Relaxed crystal structures

Pd2In2O7 (Fd-3m), relaxed in r2SCAN+rVV10:
{"group": "Fd-3m", "origin": 2, "cell": {"a": 9.916}, "sites": [["In", "16c", 0, 0, 0], ["Pd", "16d", 0.5, 0.5, 0.5], ["O", "8a", 0.125, 0.125, 0.125], ["O", "48f", 0.4086, 0.125, 0.125]]}

Cd2As2O7 (Fd-3m), relaxed in r2SCAN:
{"group": "Fd-3m", "origin": 2, "cell": {"a": 9.781}, "sites": [["Cd", "16c", 0, 0, 0], ["As", "16d", 0.5, 0.5, 0.5], ["O", "8a", 0.125, 0.125, 0.125], ["O", "48f", 0.4311, 0.125, 0.125]]}

Tl2Ti2O7 (Fd-3m), relaxed in r2SCAN+rVV10:
{"group": "Fd-3m", "origin": 2, "cell": {"a": 10.107}, "sites": [["Tl", "16c", 0, 0, 0], ["Ti", "16d", 0.5, 0.5, 0.5], ["O", "8a", 0.125, 0.125, 0.125], ["O", "48f", 0.4227, 0.125, 0.125]]}

Cd2Nb2O7 (Fd-3m), relaxed in r2SCAN+rVV10:
{"group": "Fd-3m", "origin": 2, "cell": {"a": 10.358}, "sites": [["Cd", "16c", 0, 0, 0], ["Nb", "16d", 0.5, 0.5, 0.5], ["O", "8a", 0.125, 0.125, 0.125], ["O", "48f", 0.431, 0.125, 0.125]]}

Cd2V2O7 (Fd-3m), relaxed in r2SCAN+rVV10:
{"group": "Fd-3m", "origin": 2, "cell": {"a": 9.896}, "sites": [["Cd", "16c", 0, 0, 0], ["V", "16d", 0.5, 0.5, 0.5], ["O", "8a", 0.125, 0.125, 0.125], ["O", "48f", 0.4371, 0.125, 0.125]]}

Zn2Sb2O7 (Fd-3m), relaxed in r2SCAN:
{"group": "Fd-3m", "origin": 2, "cell": {"a": 10.06}, "sites": [["Zn", "16c", 0, 0, 0], ["Sb", "16d", 0.5, 0.5, 0.5], ["O", "8a", 0.125, 0.125, 0.125], ["O", "48f", 0.4211, 0.125, 0.125]]}

Cd2Ta2O7 (Fd-3m), relaxed in r2SCAN+rVV10:
{"group": "Fd-3m", "origin": 2, "cell": {"a": 10.36}, "sites": [["Cd", "16c", 0, 0, 0], ["Ta", "16d", 0.5, 0.5, 0.5], ["O", "8a", 0.125, 0.125, 0.125], ["O", "48f", 0.4314, 0.125, 0.125]]}
